Relaxed structures from a DFT study of NH3 adsorbed on Mo(110) precovered with 1.1 C6H6 per nm²

They can include metastable forms and reference structures, such as a clean host or a free molecule. Learned potentials proposed many of the starting structures, and made any amorphous part.

A slab (C12H15Mo100N), relaxed in rev-vdW-DF2 with the first 50 atoms held:
128
Lattice="13.6343 0 0 -4.5448 12.8545 0 0 0 22.5" pbc="T T F"
Mo 0 0 6
Mo 2.727 0 6
Mo 5.454 0 6
Mo 8.181 0 6
Mo 10.907 0 6
Mo -0.909 2.571 6
Mo 1.818 2.571 6
Mo 4.545 2.571 6
Mo 7.272 2.571 6
Mo 9.998 2.571 6
Mo -1.818 5.142 6
Mo 0.909 5.142 6
Mo 3.636 5.142 6
Mo 6.363 5.142 6
Mo 9.089 5.142 6
Mo -2.727 7.713 6
Mo 0 7.713 6
Mo 2.727 7.713 6
Mo 5.454 7.713 6
Mo 8.181 7.713 6
Mo -3.636 10.284 6
Mo -0.909 10.284 6
Mo 1.818 10.284 6
Mo 4.545 10.284 6
Mo 7.272 10.284 6
Mo 0.909 1.286 8.226
Mo 3.636 1.286 8.226
Mo 6.363 1.286 8.226
Mo 9.089 1.286 8.226
Mo 11.816 1.286 8.226
Mo 0 3.856 8.226
Mo 2.727 3.856 8.226
Mo 5.454 3.856 8.226
Mo 8.181 3.856 8.226
Mo 10.907 3.856 8.226
Mo -0.909 6.427 8.226
Mo 1.818 6.427 8.226
Mo 4.545 6.427 8.226
Mo 7.272 6.427 8.226
Mo 9.999 6.427 8.226
Mo -1.818 8.998 8.226
Mo 0.909 8.998 8.226
Mo 3.636 8.998 8.226
Mo 6.363 8.998 8.226
Mo 9.089 8.998 8.226
Mo -2.727 11.569 8.226
Mo 0 11.569 8.226
Mo 2.727 11.569 8.226
Mo 5.454 11.569 8.226
Mo 8.181 11.569 8.226
Mo 2.736 0.003 10.437
Mo 10.894 0.014 10.444
Mo 4.537 2.572 10.447
Mo 10.003 2.572 10.44
Mo -1.806 5.141 10.449
Mo 8.185 7.705 10.431
Mo -3.633 10.28 10.437
Mo 1.819 10.27 10.439
Mo 3.641 12.85 10.444
Mo 1.812 2.565 10.456
Mo 7.279 2.562 10.471
Mo 12.709 2.572 10.464
Mo 0.917 5.144 10.45
Mo 3.64 5.141 10.461
Mo 6.366 5.143 10.452
Mo 9.112 5.128 10.476
Mo -0.011 7.722 10.468
Mo 2.741 7.711 10.459
Mo 5.465 7.715 10.457
Mo 10.894 7.716 10.456
Mo -0.916 10.298 10.46
Mo 4.53 10.287 10.457
Mo 7.267 10.287 10.471
Mo -4.534 12.847 10.454
Mo 0.919 12.841 10.475
Mo 0.921 1.31 12.585
Mo 3.633 1.293 12.582
Mo 6.298 1.322 12.607
Mo 11.843 1.277 12.567
Mo 0.021 3.87 12.584
Mo 2.735 3.865 12.604
Mo 5.459 3.858 12.616
Mo 8.16 3.862 12.573
Mo -0.873 6.415 12.584
Mo 1.838 6.413 12.604
Mo 4.549 6.405 12.607
Mo 7.275 6.421 12.585
Mo 10.024 6.418 12.569
Mo 0.934 8.981 12.568
Mo 3.653 8.977 12.593
Mo 6.374 8.959 12.568
Mo 0.007 11.543 12.579
Mo 8.163 11.604 12.579
Mo 9.091 1.255 12.679
Mo 10.915 3.852 12.704
Mo -1.79 8.975 12.742
Mo 9.115 8.989 12.68
Mo 5.487 11.543 12.741
Mo -2.725 11.562 12.679
Mo 2.733 11.568 12.684
C 7.443 0.42 14.604
C 9.332 10.822 14.607
C 9.894 0.225 14.892
H 6.554 1.044 14.858
C 8.733 1.062 14.866
C 10.33 8.575 14.894
C -1.975 9.153 14.938
C 9.157 9.393 14.868
C -1.852 10.601 14.857
C 3.921 11.034 14.851
C -3.009 11.446 14.871
H 8.453 11.461 14.853
C 5.248 11.631 14.931
C 2.743 11.849 14.874
N 10.943 3.893 15.008
H 10.845 0.649 15.236
H 10.227 7.538 15.233
H 3.831 9.99 15.178
H -0.898 11.034 15.185
H 11.741 4.46 15.315
H 8.234 9.026 15.322
H 1.825 11.468 15.323
H -2.955 12.44 15.316
H 8.744 2.038 15.356
H 11.029 2.966 15.436
H 10.082 4.333 15.352
H -1.169 8.584 15.406
H 6.04 11.065 15.427

A slab (C12H15Mo100N), relaxed in rev-vdW-DF2 with the first 50 atoms held:
128
Lattice="13.6343 0 0 -4.5448 12.8545 0 0 0 22.5" pbc="T T F"
Mo 0 0 6
Mo 2.727 0 6
Mo 5.454 0 6
Mo 8.181 0 6
Mo 10.907 0 6
Mo -0.909 2.571 6
Mo 1.818 2.571 6
Mo 4.545 2.571 6
Mo 7.272 2.571 6
Mo 9.998 2.571 6
Mo -1.818 5.142 6
Mo 0.909 5.142 6
Mo 3.636 5.142 6
Mo 6.363 5.142 6
Mo 9.089 5.142 6
Mo -2.727 7.713 6
Mo 0 7.713 6
Mo 2.727 7.713 6
Mo 5.454 7.713 6
Mo 8.181 7.713 6
Mo -3.636 10.284 6
Mo -0.909 10.284 6
Mo 1.818 10.284 6
Mo 4.545 10.284 6
Mo 7.272 10.284 6
Mo 0.909 1.286 8.226
Mo 3.636 1.286 8.226
Mo 6.363 1.286 8.226
Mo 9.089 1.286 8.226
Mo 11.816 1.286 8.226
Mo 0 3.856 8.226
Mo 2.727 3.856 8.226
Mo 5.454 3.856 8.226
Mo 8.181 3.856 8.226
Mo 10.907 3.856 8.226
Mo -0.909 6.427 8.226
Mo 1.818 6.427 8.226
Mo 4.545 6.427 8.226
Mo 7.272 6.427 8.226
Mo 9.999 6.427 8.226
Mo -1.818 8.998 8.226
Mo 0.909 8.998 8.226
Mo 3.636 8.998 8.226
Mo 6.363 8.998 8.226
Mo 9.089 8.998 8.226
Mo -2.727 11.569 8.226
Mo 0 11.569 8.226
Mo 2.727 11.569 8.226
Mo 5.454 11.569 8.226
Mo 8.181 11.569 8.226
Mo 4.553 2.578 10.446
Mo 3.628 5.134 10.446
Mo 0.002 7.715 10.448
Mo 5.449 7.716 10.443
Mo 7.276 10.294 10.446
Mo 9.994 10.273 10.446
Mo -1.813 12.851 10.442
Mo 3.634 12.852 10.448
Mo 5.442 0.012 10.45
Mo 1.822 2.566 10.468
Mo 7.272 2.562 10.458
Mo 9.997 2.568 10.453
Mo 12.705 2.585 10.451
Mo -1.816 5.144 10.453
Mo 6.358 5.147 10.468
Mo 9.11 5.127 10.451
Mo 0.909 5.151 10.458
Mo -2.718 7.715 10.458
Mo 2.739 7.701 10.45
Mo 8.174 7.715 10.468
Mo -0.924 10.291 10.45
Mo 1.818 10.284 10.469
Mo 4.56 10.276 10.45
Mo -4.539 12.852 10.468
Mo 6.354 12.851 10.458
Mo 0.846 1.33 12.611
Mo 6.38 1.274 12.588
Mo 9.09 1.284 12.599
Mo 11.807 1.279 12.585
Mo 5.452 3.846 12.573
Mo 8.177 3.844 12.585
Mo 0.002 3.867 12.586
Mo 2.729 3.866 12.573
Mo -0.907 6.428 12.598
Mo 1.801 6.438 12.589
Mo 7.337 6.38 12.613
Mo 10.009 6.434 12.585
Mo -1.802 8.986 12.588
Mo 0.898 8.982 12.566
Mo 9.098 9.003 12.573
Mo 2.738 11.584 12.566
Mo 5.438 11.581 12.589
Mo 8.172 11.564 12.573
Mo 3.637 1.272 12.681
Mo 10.906 3.857 12.728
Mo 4.544 6.439 12.679
Mo 3.616 9.012 12.75
Mo 6.35 8.994 12.68
Mo -2.715 11.572 12.679
Mo 0.019 11.555 12.75
C 2.024 0.497 14.607
C 6.156 7.215 14.604
C 4.476 0.287 14.882
H 1.137 1.126 14.859
C 3.316 1.126 14.87
C 4.865 6.582 14.868
H 7.045 6.588 14.855
C 3.703 7.418 14.881
C 6.32 8.643 14.87
C 3.817 8.865 14.941
C 5.143 9.458 14.882
C -1.513 11.106 14.881
C -0.186 11.695 14.941
C -2.688 11.923 14.869
N 10.89 3.869 15.025
H 5.425 0.722 15.216
H 2.755 6.981 15.214
H -1.609 10.066 15.214
H 5.237 10.497 15.216
H 3.358 2.121 15.318
H 4.827 5.587 15.316
H 7.244 9.013 15.318
H -3.613 11.555 15.316
H 10.862 2.912 15.39
H 11.725 4.341 15.388
H 10.061 4.37 15.363
H 3.013 9.432 15.413
H 0.617 11.125 15.413

A slab (C12H15Mo100N), relaxed in rev-vdW-DF2 with the first 50 atoms held:
128
Lattice="13.6343 0 0 -4.5448 12.8545 0 0 0 22.5" pbc="T T F"
Mo 0 0 6
Mo 2.727 0 6
Mo 5.454 0 6
Mo 8.181 0 6
Mo 10.907 0 6
Mo -0.909 2.571 6
Mo 1.818 2.571 6
Mo 4.545 2.571 6
Mo 7.272 2.571 6
Mo 9.998 2.571 6
Mo -1.818 5.142 6
Mo 0.909 5.142 6
Mo 3.636 5.142 6
Mo 6.363 5.142 6
Mo 9.089 5.142 6
Mo -2.727 7.713 6
Mo 0 7.713 6
Mo 2.727 7.713 6
Mo 5.454 7.713 6
Mo 8.181 7.713 6
Mo -3.636 10.284 6
Mo -0.909 10.284 6
Mo 1.818 10.284 6
Mo 4.545 10.284 6
Mo 7.272 10.284 6
Mo 0.909 1.286 8.226
Mo 3.636 1.286 8.226
Mo 6.363 1.286 8.226
Mo 9.089 1.286 8.226
Mo 11.816 1.286 8.226
Mo 0 3.856 8.226
Mo 2.727 3.856 8.226
Mo 5.454 3.856 8.226
Mo 8.181 3.856 8.226
Mo 10.907 3.856 8.226
Mo -0.909 6.427 8.226
Mo 1.818 6.427 8.226
Mo 4.545 6.427 8.226
Mo 7.272 6.427 8.226
Mo 9.999 6.427 8.226
Mo -1.818 8.998 8.226
Mo 0.909 8.998 8.226
Mo 3.636 8.998 8.226
Mo 6.363 8.998 8.226
Mo 9.089 8.998 8.226
Mo -2.727 11.569 8.226
Mo 0 11.569 8.226
Mo 2.727 11.569 8.226
Mo 5.454 11.569 8.226
Mo 8.181 11.569 8.226
Mo 0.01 0.001 10.442
Mo 8.162 0.014 10.45
Mo 4.55 2.565 10.444
Mo 10 2.568 10.443
Mo -1.817 5.141 10.443
Mo 0.906 5.144 10.445
Mo 0 7.71 10.449
Mo 5.449 7.699 10.445
Mo 1.825 10.284 10.445
Mo 7.279 10.278 10.441
Mo 5.433 0.003 10.454
Mo -0.897 2.557 10.457
Mo 1.835 2.563 10.475
Mo 7.266 2.586 10.455
Mo 3.646 5.134 10.469
Mo 6.382 5.149 10.451
Mo 9.099 5.13 10.463
Mo 2.727 7.717 10.453
Mo 8.165 7.711 10.462
Mo 10.895 7.721 10.467
Mo -3.638 10.299 10.457
Mo -0.895 10.282 10.462
Mo 4.559 10.279 10.456
Mo 6.372 12.84 10.456
Mo -1.835 12.851 10.471
Mo 9.126 1.273 12.587
Mo 11.787 1.293 12.556
Mo 8.212 3.833 12.595
Mo -0.006 3.888 12.57
Mo 2.69 3.903 12.611
Mo 10.929 3.855 12.613
Mo -0.897 6.424 12.612
Mo 1.813 6.429 12.6
Mo 4.537 6.445 12.574
Mo 7.293 6.418 12.578
Mo 10.035 6.394 12.584
Mo -1.784 8.978 12.584
Mo 0.913 8.981 12.613
Mo 3.618 8.988 12.584
Mo 0.024 11.546 12.584
Mo 2.746 11.528 12.579
Mo -2.707 11.555 12.58
Mo 5.404 11.586 12.605
Mo 0.898 1.28 12.683
Mo 3.657 1.293 12.711
Mo 6.404 1.256 12.716
Mo 5.47 3.86 12.673
Mo 6.369 8.998 12.679
Mo 9.131 8.977 12.738
Mo 8.183 11.54 12.669
C 3.928 3.063 14.611
C 6.534 10.695 14.604
C 6.394 2.921 14.828
C 5.015 0.845 14.863
C 6.322 1.468 14.906
C 3.808 1.624 14.877
H 3.039 3.68 14.883
C 5.209 3.725 14.862
C 7.585 8.471 14.854
C 8.903 9.081 14.929
C 6.395 9.268 14.874
C 8.994 10.529 14.872
H 5.64 11.309 14.864
C 7.82 11.353 14.853
N 0.547 1.53 14.968
H -0.426 1.816 15.131
H 7.337 3.382 15.149
H 7.511 7.423 15.172
H -3.694 10.967 15.215
H 0.407 12.66 15.205
H 5.232 4.718 15.316
H 5.478 8.875 15.315
H 7.147 0.926 15.372
H 2.961 1.227 15.436
H 1.136 2.275 15.354
H 9.716 8.522 15.396
H 7.816 12.319 15.36
H 0.721 0.669 15.498

A slab (C12H15Mo100N), relaxed in rev-vdW-DF2 with the first 50 atoms held:
128
Lattice="13.6343 0 0 -4.5448 12.8545 0 0 0 22.5" pbc="T T F"
Mo 0 0 6
Mo 2.727 0 6
Mo 5.454 0 6
Mo 8.181 0 6
Mo 10.907 0 6
Mo -0.909 2.571 6
Mo 1.818 2.571 6
Mo 4.545 2.571 6
Mo 7.272 2.571 6
Mo 9.998 2.571 6
Mo -1.818 5.142 6
Mo 0.909 5.142 6
Mo 3.636 5.142 6
Mo 6.363 5.142 6
Mo 9.089 5.142 6
Mo -2.727 7.713 6
Mo 0 7.713 6
Mo 2.727 7.713 6
Mo 5.454 7.713 6
Mo 8.181 7.713 6
Mo -3.636 10.284 6
Mo -0.909 10.284 6
Mo 1.818 10.284 6
Mo 4.545 10.284 6
Mo 7.272 10.284 6
Mo 0.909 1.286 8.226
Mo 3.636 1.286 8.226
Mo 6.363 1.286 8.226
Mo 9.089 1.286 8.226
Mo 11.816 1.286 8.226
Mo 0 3.856 8.226
Mo 2.727 3.856 8.226
Mo 5.454 3.856 8.226
Mo 8.181 3.856 8.226
Mo 10.907 3.856 8.226
Mo -0.909 6.427 8.226
Mo 1.818 6.427 8.226
Mo 4.545 6.427 8.226
Mo 7.272 6.427 8.226
Mo 9.999 6.427 8.226
Mo -1.818 8.998 8.226
Mo 0.909 8.998 8.226
Mo 3.636 8.998 8.226
Mo 6.363 8.998 8.226
Mo 9.089 8.998 8.226
Mo -2.727 11.569 8.226
Mo 0 11.569 8.226
Mo 2.727 11.569 8.226
Mo 5.454 11.569 8.226
Mo 8.181 11.569 8.226
Mo 10.916 0 10.443
Mo -0.904 2.575 10.442
Mo 4.537 2.572 10.443
Mo 9.086 5.134 10.45
Mo 11.814 5.139 10.448
Mo 6.362 5.152 10.442
Mo 0 7.712 10.446
Mo -0.905 10.287 10.448
Mo 4.545 10.277 10.442
Mo -1.824 12.85 10.443
Mo -0.007 0.02 10.468
Mo 5.447 0.009 10.46
Mo 1.827 2.551 10.469
Mo 7.255 2.577 10.452
Mo 10.007 2.564 10.46
Mo 0.908 5.137 10.473
Mo 3.649 5.14 10.458
Mo -2.707 7.701 10.456
Mo 2.726 7.717 10.456
Mo 5.456 7.712 10.476
Mo 8.184 7.712 10.455
Mo 1.82 10.288 10.451
Mo 7.257 10.284 10.46
Mo 9.982 10.297 10.467
Mo 3.652 12.849 10.45
Mo 6.41 1.246 12.602
Mo 0.909 1.287 12.583
Mo 9.04 1.322 12.605
Mo -0.035 3.871 12.559
Mo 8.199 3.868 12.579
Mo 10.903 3.862 12.588
Mo 4.532 6.442 12.595
Mo 7.287 6.426 12.585
Mo 9.998 6.425 12.578
Mo 1.798 6.462 12.576
Mo -1.803 8.996 12.577
Mo 0.905 9.003 12.597
Mo 3.622 9.002 12.581
Mo 6.38 8.984 12.595
Mo 9.119 8.967 12.591
Mo -2.699 11.553 12.575
Mo 0 11.553 12.585
Mo 2.706 11.556 12.584
Mo 3.645 1.298 12.694
Mo 11.812 1.269 12.688
Mo 2.692 3.878 12.745
Mo 5.447 3.864 12.668
Mo -0.91 6.439 12.742
Mo 8.215 11.549 12.741
Mo 5.461 11.564 12.669
C 10.184 0.446 14.609
C 5.265 2.101 14.609
C 12.631 0.226 14.897
H 9.298 1.076 14.86
C 11.477 1.071 14.877
C 3.969 1.486 14.884
H 6.147 1.464 14.857
C 2.823 2.341 14.906
C 5.449 3.529 14.858
C 2.952 3.783 14.941
C 4.284 4.361 14.857
C 6.642 11.049 14.85
C 7.971 11.636 14.935
C 5.469 11.872 14.862
N -1.016 6.544 15.034
H -0.057 0.652 15.245
H 4.393 5.403 15.185
H 6.543 10.005 15.174
H 3.919 0.494 15.336
H 1.873 1.923 15.254
H 11.518 2.062 15.335
H 6.381 3.894 15.294
H -1.875 7.023 15.326
H 4.543 11.496 15.3
H 2.16 4.369 15.411
H -1.018 5.603 15.442
H -0.212 7.067 15.399
H 8.77 11.058 15.403
